Relaxed structures: Fm-3m MgO(100) on Ia-3 Y2O3(110)

9 cells of MgO(100) on 1 of Y2O3(110), with [011] along [1-1-1]; the film is strained by +3.3% and −2.6% in the plane and −0.1% along its normal. The learned potential PET-MAD placed the film on the substrate, for up to three pairs of terminations. DFT then relaxed up to 6 Å on each side of the interface, with the rest of the substrate held and the rest of the film rigid, and the same atoms of each slab alone.

The interface (81 Mg, 141 O and 40 Y atoms), relaxed in r2SCAN+rVV10:
262
Lattice="9.167 0 0 -3.0557 8.6428 0 0 0 50.4" pbc="T T F"
O 5.155 0.825 7.145
Y 1.737 5.123 7.192
O 3.927 5.138 7.233
O 5.423 8.007 7.159
Y 4.38 2.929 7.393
O -0.431 5.522 7.355
Y -1.753 7.263 7.407
O 2.05 3.072 7.479
O 6.492 3.27 7.541
Y 7.308 1.183 7.566
Y 4.395 6.605 8.771
O -0.757 8.548 8.771
O 2.039 6.404 8.902
Y -1.496 4.283 9.022
O -0.489 2.272 9.056
Y 1.501 8.625 9.089
O 6.604 6.33 9.177
O 6.793 0.095 9.424
Y 1.686 2.013 9.374
O 4.019 2.173 9.417
O 6.594 3.25 10.835
O 4.067 5.609 10.814
Y -1.328 7.403 10.787
O -0.473 5.261 10.919
Y 7.82 1.367 10.998
Y 1.728 5.679 11.018
O 2.052 3.471 11.084
O 0.85 0.788 11.173
Y 4.398 3.394 11.239
O 0.835 7.836 11.16
O 3.917 8.638 12.548
Y 7.441 4.462 12.624
O -2.329 6.713 12.629
O 3.783 1.839 12.786
Y 1.528 2.161 12.867
O -0.727 2.482 12.949
Y 4.583 6.482 12.867
O 2.329 6.251 13.105
Y 1.726 8.502 13.111
O 5.25 4.326 13.187
Y 7.838 0.94 14.495
O 2.194 3.515 14.575
O -0.862 5.123 14.583
O 0.994 0.853 14.656
Y 4.385 2.96 14.738
Y -1.726 7.282 14.738
O 0.473 7.704 14.821
O 5.638 1.08 14.902
O 5.117 7.377 14.894
Y 1.329 5.542 14.982
O 5.385 4.231 16.29
O 8.173 2.119 16.372
Y 1.329 2.301 16.366
O 2.583 6.624 16.528
Y 4.583 0 16.61
Y -1.528 4.321 16.61
O 3.529 2.018 16.691
O -2.061 6.524 16.848
O 0.727 4.412 16.929
Y 4.782 6.342 16.853
Y 4.782 3.101 18.238
O 0.994 1.265 18.326
O 0.473 7.563 18.317
O 5.638 0.939 18.398
Y 7.838 1.361 18.481
Y 1.726 5.683 18.481
O 6.973 3.52 18.636
O 3.917 5.128 18.645
O 5.117 7.789 18.563
Y -1.726 7.703 18.724
O 0.829 4.326 19.997
Y 4.379 0.152 20.119
O 3.791 2.391 20.109
Y 1.53 2.171 20.306
O 6.84 6.156 20.286
Y 4.59 6.493 20.349
O 2.343 6.825 20.412
O 8.433 1.913 20.614
Y -1.322 4.162 20.568
O -0.881 8.638 20.702
Y 1.771 5.287 21.973
O 5.247 0.839 22.086
O 4.074 5.19 22.093
O 5.273 7.844 22.148
Y 4.376 3.006 22.253
O 2.046 3.07 22.272
Y -1.725 7.235 22.287
O 6.625 3.359 22.357
O -0.451 5.394 22.382
Y 7.455 1.231 22.593
O 2.145 6.504 23.717
O -0.679 8.478 23.74
Y 4.372 6.7 23.838
Y -1.433 4.312 23.961
Y 1.547 8.607 24.009
Y 1.731 1.837 24.05
O -0.387 2.368 24.108
O 6.419 6.003 24.215
O 3.824 2.318 24.284
O 6.729 0.102 24.393
Mg 3.395 2.774 26.345
O -1.386 4.23 26.325
O 1.659 1.349 26.379
O 1.639 4.196 26.434
Mg 6.258 5.711 26.359
O 4.685 7.043 26.424
Mg 0.069 2.748 26.482
O 4.77 4.229 26.51
O 1.625 7.142 26.522
Mg 3.312 8.572 26.473
O 4.758 1.236 26.564
Mg 6.242 2.711 26.597
Mg 3.106 5.632 26.569
Mg 0.169 5.711 26.581
O -1.383 7.111 26.626
Mg -2.934 8.527 26.562
O 7.804 1.346 26.687
Mg 0.068 8.515 26.664
Mg 4.732 1.315 28.631
Mg 1.668 1.362 28.624
O 0.146 2.791 28.614
O 3.206 2.764 28.586
O 6.258 2.786 28.638
Mg -1.397 4.224 28.633
Mg 1.675 4.182 28.591
Mg 4.731 4.219 28.596
O 0.143 5.638 28.623
O 3.179 5.646 28.61
O 6.251 5.647 28.618
Mg 1.678 7.114 28.633
Mg 4.722 7.075 28.616
O -2.909 8.533 28.636
Mg 7.786 1.325 28.668
Mg -1.414 7.081 28.653
O 0.119 8.547 28.67
O 3.213 8.511 28.652
O 1.665 1.338 30.721
O 4.727 1.331 30.723
O 7.784 1.334 30.732
Mg 0.145 2.778 30.725
Mg 3.201 2.773 30.712
Mg 6.247 2.774 30.727
O -1.387 4.212 30.722
O 1.673 4.209 30.715
O 4.719 4.212 30.716
Mg 0.147 5.649 30.721
Mg 3.192 5.646 30.718
Mg 6.245 5.648 30.723
O -1.389 7.088 30.73
O 1.665 7.09 30.723
O 4.725 7.085 30.721
Mg -2.914 8.531 30.727
Mg 0.135 8.536 30.731
Mg 3.2 8.527 30.726
Mg 1.668 1.33 32.817
Mg 4.724 1.33 32.817
Mg 7.779 1.33 32.817
O 0.14 2.771 32.817
O 3.196 2.771 32.817
O 6.252 2.771 32.817
Mg -1.388 4.211 32.817
Mg 1.668 4.211 32.817
Mg 4.724 4.211 32.817
O 0.14 5.652 32.817
O 3.196 5.652 32.817
O 6.251 5.652 32.817
Mg -1.388 7.092 32.817
Mg 1.668 7.092 32.817
Mg 4.724 7.092 32.817
O -2.916 8.532 32.817
O 0.14 8.532 32.817
O 3.196 8.532 32.817
O 1.668 1.33 34.908
O 4.724 1.33 34.908
O 7.779 1.33 34.908
Mg 0.14 2.771 34.908
Mg 3.196 2.771 34.908
Mg 6.252 2.771 34.908
O -1.388 4.211 34.908
O 1.668 4.211 34.908
O 4.724 4.211 34.908
Mg 0.14 5.652 34.908
Mg 3.196 5.652 34.908
Mg 6.251 5.652 34.908
O -1.388 7.092 34.908
O 1.668 7.092 34.908
O 4.724 7.092 34.908
Mg -2.916 8.532 34.908
Mg 0.14 8.532 34.908
Mg 3.196 8.532 34.908
Mg 1.668 1.33 37
Mg 4.724 1.33 37
Mg 7.779 1.33 37
O 0.14 2.771 37
O 3.196 2.771 37
O 6.252 2.771 37
Mg -1.388 4.211 37
Mg 1.668 4.211 37
Mg 4.724 4.211 37
O 0.14 5.652 37
O 3.196 5.652 37
O 6.251 5.652 37
Mg -1.388 7.092 37
Mg 1.668 7.092 37
Mg 4.724 7.092 37
O -2.916 8.532 37
O 0.14 8.532 37
O 3.196 8.532 37
O 1.668 1.328 39.076
O 4.724 1.328 39.076
O 7.78 1.328 39.076
Mg 0.14 2.768 39.093
Mg 3.196 2.768 39.093
Mg 6.252 2.768 39.093
O -1.387 4.209 39.076
O 1.668 4.209 39.076
O 4.724 4.209 39.076
Mg 0.14 5.649 39.093
Mg 3.196 5.649 39.093
Mg 6.252 5.649 39.093
O -1.387 7.09 39.076
O 1.668 7.09 39.076
O 4.724 7.09 39.076
Mg -2.915 8.53 39.093
Mg 0.14 8.53 39.093
Mg 3.196 8.53 39.093
Mg 1.668 1.327 41.182
Mg 4.724 1.327 41.182
Mg 7.78 1.327 41.182
O 0.141 2.767 41.164
O 3.196 2.767 41.164
O 6.252 2.767 41.164
Mg -1.387 4.208 41.182
Mg 1.668 4.208 41.182
Mg 4.724 4.208 41.182
O 0.141 5.648 41.164
O 3.196 5.648 41.164
O 6.252 5.648 41.164
Mg -1.387 7.089 41.182
Mg 1.668 7.089 41.182
Mg 4.724 7.089 41.182
O -2.915 8.529 41.164
O 0.141 8.529 41.164
O 3.196 8.529 41.164
O 1.668 1.327 43.281
O 4.724 1.327 43.281
O 7.78 1.327 43.281
Mg 0.14 2.767 43.264
Mg 3.196 2.767 43.264
Mg 6.252 2.767 43.264
O -1.387 4.208 43.281
O 1.668 4.208 43.281
O 4.724 4.208 43.281
Mg 0.14 5.648 43.264
Mg 3.196 5.648 43.264
Mg 6.251 5.648 43.264
O -1.387 7.089 43.281
O 1.668 7.089 43.281
O 4.724 7.089 43.281
Mg -2.916 8.529 43.264
Mg 0.14 8.529 43.264
Mg 3.196 8.529 43.264

The strained slab of Fm-3m MgO(100) alone (81 Mg and 81 O atoms), relaxed in r2SCAN+rVV10:
162
Lattice="9.167 0 0 -3.0557 8.6428 0 0 0 30.24" pbc="T T F"
O 1.662 1.332 6.721
O 4.718 1.332 6.721
O 7.773 1.332 6.721
O -1.394 4.213 6.721
O 1.662 4.213 6.721
O 4.718 4.213 6.721
O -1.394 7.094 6.721
O 1.662 7.094 6.721
O 4.718 7.094 6.721
Mg 0.134 2.772 6.762
Mg 3.19 2.772 6.762
Mg 6.245 2.772 6.762
Mg 0.134 5.653 6.762
Mg 3.19 5.653 6.762
Mg 6.245 5.653 6.762
Mg -2.922 8.534 6.762
Mg 0.134 8.534 6.762
Mg 3.19 8.534 6.762
Mg 1.662 1.332 8.835
Mg 4.718 1.332 8.835
Mg 7.773 1.332 8.835
O 0.134 2.772 8.842
O 3.19 2.772 8.842
O 6.245 2.772 8.842
Mg -1.394 4.213 8.835
Mg 1.662 4.213 8.835
Mg 4.718 4.213 8.835
O 0.134 5.653 8.842
O 3.19 5.653 8.842
O 6.245 5.653 8.842
Mg -1.394 7.094 8.835
Mg 1.662 7.094 8.835
Mg 4.718 7.094 8.835
O -2.921 8.534 8.842
O 0.134 8.534 8.842
O 3.19 8.534 8.842
O 1.662 1.332 10.934
O 4.718 1.332 10.934
O 7.774 1.332 10.934
Mg 0.134 2.772 10.935
Mg 3.19 2.772 10.935
Mg 6.246 2.772 10.935
O -1.394 4.213 10.934
O 1.662 4.213 10.934
O 4.718 4.213 10.934
Mg 0.134 5.653 10.935
Mg 3.19 5.653 10.935
Mg 6.246 5.653 10.935
O -1.394 7.094 10.934
O 1.662 7.094 10.934
O 4.718 7.094 10.934
Mg -2.921 8.534 10.935
Mg 0.134 8.534 10.935
Mg 3.19 8.534 10.935
Mg 1.662 1.332 13.029
Mg 4.718 1.332 13.029
Mg 7.774 1.332 13.029
O 0.134 2.772 13.029
O 3.19 2.772 13.029
O 6.246 2.772 13.029
Mg -1.393 4.213 13.029
Mg 1.662 4.213 13.029
Mg 4.718 4.213 13.029
O 0.134 5.653 13.029
O 3.19 5.653 13.029
O 6.246 5.653 13.029
Mg -1.393 7.094 13.029
Mg 1.662 7.094 13.029
Mg 4.718 7.094 13.029
O -2.921 8.534 13.029
O 0.134 8.534 13.029
O 3.19 8.534 13.029
O 1.662 1.332 15.12
O 4.718 1.332 15.12
O 7.774 1.332 15.12
Mg 0.134 2.772 15.12
Mg 3.19 2.772 15.12
Mg 6.246 2.772 15.12
O -1.393 4.213 15.12
O 1.662 4.213 15.12
O 4.718 4.213 15.12
Mg 0.134 5.653 15.12
Mg 3.19 5.653 15.12
Mg 6.246 5.653 15.12
O -1.393 7.094 15.12
O 1.662 7.094 15.12
O 4.718 7.094 15.12
Mg -2.921 8.534 15.12
Mg 0.134 8.534 15.12
Mg 3.19 8.534 15.12
Mg 1.662 1.332 17.212
Mg 4.718 1.332 17.212
Mg 7.774 1.332 17.212
O 0.134 2.772 17.212
O 3.19 2.772 17.212
O 6.246 2.772 17.212
Mg -1.393 4.213 17.212
Mg 1.662 4.213 17.212
Mg 4.718 4.213 17.212
O 0.134 5.653 17.212
O 3.19 5.653 17.212
O 6.246 5.653 17.212
Mg -1.393 7.094 17.212
Mg 1.662 7.094 17.212
Mg 4.718 7.094 17.212
O -2.921 8.534 17.212
O 0.134 8.534 17.212
O 3.19 8.534 17.212
O 1.663 1.33 19.288
O 4.718 1.33 19.288
O 7.774 1.33 19.288
Mg 0.135 2.77 19.305
Mg 3.19 2.77 19.305
Mg 6.246 2.77 19.305
O -1.393 4.21 19.288
O 1.662 4.21 19.288
O 4.718 4.21 19.288
Mg 0.135 5.651 19.305
Mg 3.19 5.651 19.305
Mg 6.246 5.651 19.305
O -1.393 7.091 19.288
O 1.662 7.091 19.288
O 4.718 7.091 19.288
Mg -2.921 8.532 19.305
Mg 0.135 8.532 19.305
Mg 3.19 8.532 19.305
Mg 1.663 1.329 21.394
Mg 4.718 1.329 21.394
Mg 7.774 1.329 21.394
O 0.135 2.769 21.376
O 3.191 2.769 21.376
O 6.246 2.769 21.376
Mg -1.393 4.21 21.394
Mg 1.663 4.21 21.394
Mg 4.718 4.21 21.394
O 0.135 5.65 21.376
O 3.191 5.65 21.376
O 6.246 5.65 21.376
Mg -1.393 7.091 21.394
Mg 1.663 7.091 21.394
Mg 4.718 7.091 21.394
O -2.921 8.531 21.376
O 0.135 8.531 21.376
O 3.191 8.531 21.376
O 1.663 1.329 23.493
O 4.718 1.329 23.493
O 7.774 1.329 23.493
Mg 0.135 2.769 23.476
Mg 3.19 2.769 23.476
Mg 6.246 2.769 23.476
O -1.393 4.21 23.493
O 1.663 4.21 23.493
O 4.718 4.21 23.493
Mg 0.134 5.65 23.476
Mg 3.19 5.65 23.476
Mg 6.246 5.65 23.476
O -1.393 7.09 23.493
O 1.663 7.09 23.493
O 4.718 7.09 23.493
Mg -2.921 8.531 23.476
Mg 0.134 8.531 23.476
Mg 3.19 8.531 23.476

The interface (81 Mg, 141 O and 40 Y atoms), relaxed in r2SCAN+rVV10:
262
Lattice="9.167 0 0 -3.0557 8.6428 0 0 0 50.4" pbc="T T F"
O 0.858 4.26 7.109
O 3.828 2.338 7.172
Y 4.315 0.217 7.298
O 6.652 5.924 7.328
O 2.449 6.985 7.37
Y 1.542 2.227 7.477
Y 4.61 6.529 7.505
O 2.268 0.02 7.717
O -0.659 1.963 7.68
Y -1.24 4.171 7.652
Y 1.724 5.346 8.819
O 5.252 0.819 9.118
O 4.039 5.229 9.096
Y -1.715 7.266 9.129
O 5.252 7.834 9.053
Y 4.409 2.998 9.208
O 2.087 3.108 9.395
O 6.603 3.384 9.35
O -0.465 5.402 9.352
Y 7.477 1.26 9.456
O 2.057 6.441 10.84
O -0.732 8.544 10.765
Y 4.379 6.633 10.886
O -0.462 2.312 11.032
Y 4.58 0.002 11.118
Y -1.515 4.332 11.104
O 6.586 6.342 11.166
Y 1.736 2.026 11.335
O 4.054 2.213 11.336
O 6.852 0.077 11.428
Y -1.329 7.422 12.725
O 6.584 3.242 12.805
O 4.05 5.587 12.813
O -0.473 5.26 12.886
Y 7.838 1.361 12.968
Y 1.726 5.683 12.968
O 0.862 0.806 13.132
O 2.061 3.468 13.051
O 0.861 7.841 13.124
Y 4.385 3.381 13.211
O 3.917 8.638 14.52
Y 7.441 4.462 14.596
O -2.329 6.713 14.602
O 3.783 1.839 14.758
Y 1.528 2.161 14.839
Y 4.583 6.482 14.839
O -0.727 2.482 14.921
O 2.329 6.251 15.077
Y 1.726 8.502 15.083
O 5.25 4.326 15.159
Y 7.838 0.94 16.468
O 2.194 3.515 16.547
O 0.994 0.853 16.628
O -0.862 5.123 16.555
Y 4.385 2.96 16.711
Y -1.726 7.282 16.711
O 0.473 7.704 16.793
O 5.638 1.08 16.875
O 5.117 7.377 16.866
Y 1.329 5.542 16.954
O 8.173 2.119 18.344
Y 1.329 2.301 18.339
O 5.385 4.231 18.263
O 2.583 6.624 18.501
Y 4.583 0 18.582
Y -1.528 4.321 18.582
O 3.529 2.018 18.663
Y 4.782 6.342 18.825
O -2.061 6.524 18.82
O 0.727 4.412 18.901
Y 4.791 3.102 20.22
O 0.988 1.225 20.255
O 0.456 7.553 20.289
O 5.626 0.928 20.39
Y 7.826 1.334 20.414
Y 1.74 5.687 20.444
O 6.986 3.532 20.628
O 3.92 5.119 20.623
O 5.113 7.76 20.557
Y -1.754 7.694 20.666
O 0.85 4.336 21.978
Y 4.335 0.111 22.082
O 3.737 2.366 22.054
Y 1.476 2.175 22.302
O 6.835 6.148 22.277
Y 4.576 6.402 22.419
O 2.379 6.84 22.394
O 8.428 1.844 22.49
O 2.157 0.031 22.647
Y -1.328 4.154 22.633
Y 1.76 5.218 23.887
O 3.983 4.995 23.996
O 5.08 0.783 24.077
Y 7.207 1.025 24.147
Y 4.327 2.89 24.116
O 6.585 3.156 24.073
Y -1.737 7.305 24.051
O 5.288 7.801 24.18
O 1.828 3.065 24.281
O -0.316 5.732 24.332
Mg 1.12 3.165 26.239
O 1.93 5.238 26.377
Mg 0.015 6.075 26.429
O -1.825 7.158 26.409
O 6.715 0.467 26.477
O 0.193 1.335 26.455
O 3.043 2.281 26.546
Mg 5.459 8.024 26.465
Mg 4.818 1.248 26.596
O 5.562 3.276 26.612
O -0.821 4.217 26.649
Mg 3.779 4.352 26.646
Mg 6.467 5.135 26.585
Mg 2.773 7.133 26.61
O 0.888 8.037 26.593
Mg 2.128 0.438 26.651
Mg 7.493 2.456 26.697
O 4.635 6.177 26.686
Mg 0.218 1.372 28.633
O 1.087 3.264 28.643
Mg 1.882 5.183 28.648
O 0.043 6.154 28.649
O 2.077 0.394 28.659
Mg 6.69 0.4 28.685
O 4.817 1.329 28.68
Mg 2.938 2.333 28.651
O 7.509 2.313 28.696
Mg 5.62 3.279 28.69
Mg -0.77 4.243 28.665
O 3.753 4.257 28.689
O 6.5 5.207 28.675
Mg 4.639 6.182 28.696
Mg -1.822 7.112 28.653
O 2.761 7.126 28.665
Mg 0.892 8.047 28.668
O 5.493 8.1 28.651
Mg 2.083 0.4 30.759
O 6.672 0.393 30.767
Mg 4.8 1.349 30.762
O 0.22 1.36 30.758
O 2.938 2.314 30.758
Mg 7.52 2.321 30.768
Mg 1.07 3.271 30.753
O 5.644 3.281 30.763
O -0.798 4.237 30.762
Mg 3.772 4.244 30.767
O 1.908 5.202 30.758
Mg 6.502 5.199 30.761
Mg 0.045 6.157 30.762
O 4.631 6.166 30.767
O -1.819 7.121 30.756
Mg 2.76 7.118 30.765
O 0.892 8.075 30.762
Mg 5.488 8.089 30.762
O 2.085 0.398 32.856
Mg 6.668 0.398 32.856
Mg 0.217 1.358 32.856
O 4.801 1.358 32.856
Mg 2.933 2.318 32.856
O 7.517 2.318 32.856
O 1.066 3.279 32.856
Mg 5.65 3.279 32.856
Mg -0.801 4.239 32.856
O 3.782 4.239 32.856
Mg 1.915 5.199 32.856
O 6.498 5.199 32.856
O 0.048 6.16 32.856
Mg 4.631 6.16 32.856
Mg -1.82 7.12 32.856
O 2.764 7.12 32.856
Mg 0.896 8.08 32.856
O 5.48 8.08 32.856
Mg 2.085 0.398 34.947
O 6.668 0.398 34.947
O 0.217 1.358 34.947
Mg 4.801 1.358 34.947
O 2.933 2.318 34.947
Mg 7.517 2.318 34.947
Mg 1.066 3.279 34.947
O 5.65 3.279 34.947
O -0.801 4.239 34.947
Mg 3.782 4.239 34.947
O 1.915 5.199 34.947
Mg 6.498 5.199 34.947
Mg 0.048 6.16 34.947
O 4.631 6.16 34.947
O -1.82 7.12 34.947
Mg 2.764 7.12 34.947
O 0.896 8.08 34.947
Mg 5.48 8.08 34.947
O 2.085 0.398 37.038
Mg 6.668 0.398 37.038
Mg 0.217 1.358 37.038
O 4.801 1.358 37.038
Mg 2.933 2.318 37.038
O 7.517 2.318 37.038
O 1.066 3.279 37.038
Mg 5.65 3.279 37.038
Mg -0.801 4.239 37.038
O 3.782 4.239 37.038
Mg 1.915 5.199 37.038
O 6.498 5.199 37.038
O 0.048 6.16 37.038
Mg 4.631 6.16 37.038
Mg -1.82 7.12 37.038
O 2.764 7.12 37.038
Mg 0.896 8.08 37.038
O 5.48 8.08 37.038
Mg 2.082 0.397 39.131
O 6.666 0.397 39.115
O 0.215 1.358 39.115
Mg 4.799 1.358 39.131
O 2.931 2.318 39.115
Mg 7.515 2.318 39.131
Mg 1.064 3.278 39.131
O 5.648 3.278 39.115
O -0.803 4.239 39.115
Mg 3.78 4.238 39.131
O 1.913 5.199 39.115
Mg 6.496 5.199 39.131
Mg 0.045 6.159 39.131
O 4.629 6.159 39.115
O -1.822 7.12 39.115
Mg 2.761 7.119 39.131
O 0.894 8.08 39.115
Mg 5.478 8.08 39.131
O 2.081 0.397 41.202
Mg 6.665 0.397 41.22
Mg 0.215 1.358 41.22
O 4.798 1.358 41.202
Mg 2.931 2.318 41.22
O 7.514 2.318 41.202
O 1.063 3.278 41.202
Mg 5.647 3.278 41.22
Mg -0.804 4.239 41.22
O 3.779 4.238 41.202
Mg 1.912 5.199 41.22
O 6.495 5.199 41.202
O 0.044 6.159 41.202
Mg 4.628 6.159 41.22
Mg -1.823 7.119 41.22
O 2.76 7.119 41.202
Mg 0.893 8.08 41.22
O 5.476 8.08 41.202
Mg 2.082 0.397 43.302
O 6.665 0.397 43.32
O 0.214 1.357 43.32
Mg 4.798 1.357 43.302
O 2.93 2.318 43.32
Mg 7.514 2.317 43.302
Mg 1.063 3.278 43.302
O 5.647 3.278 43.32
O -0.804 4.238 43.32
Mg 3.779 4.238 43.302
O 1.912 5.199 43.32
Mg 6.495 5.198 43.302
Mg 0.044 6.159 43.302
O 4.628 6.159 43.32
O -1.823 7.119 43.32
Mg 2.76 7.119 43.302
O 0.893 8.08 43.32
Mg 5.477 8.079 43.302
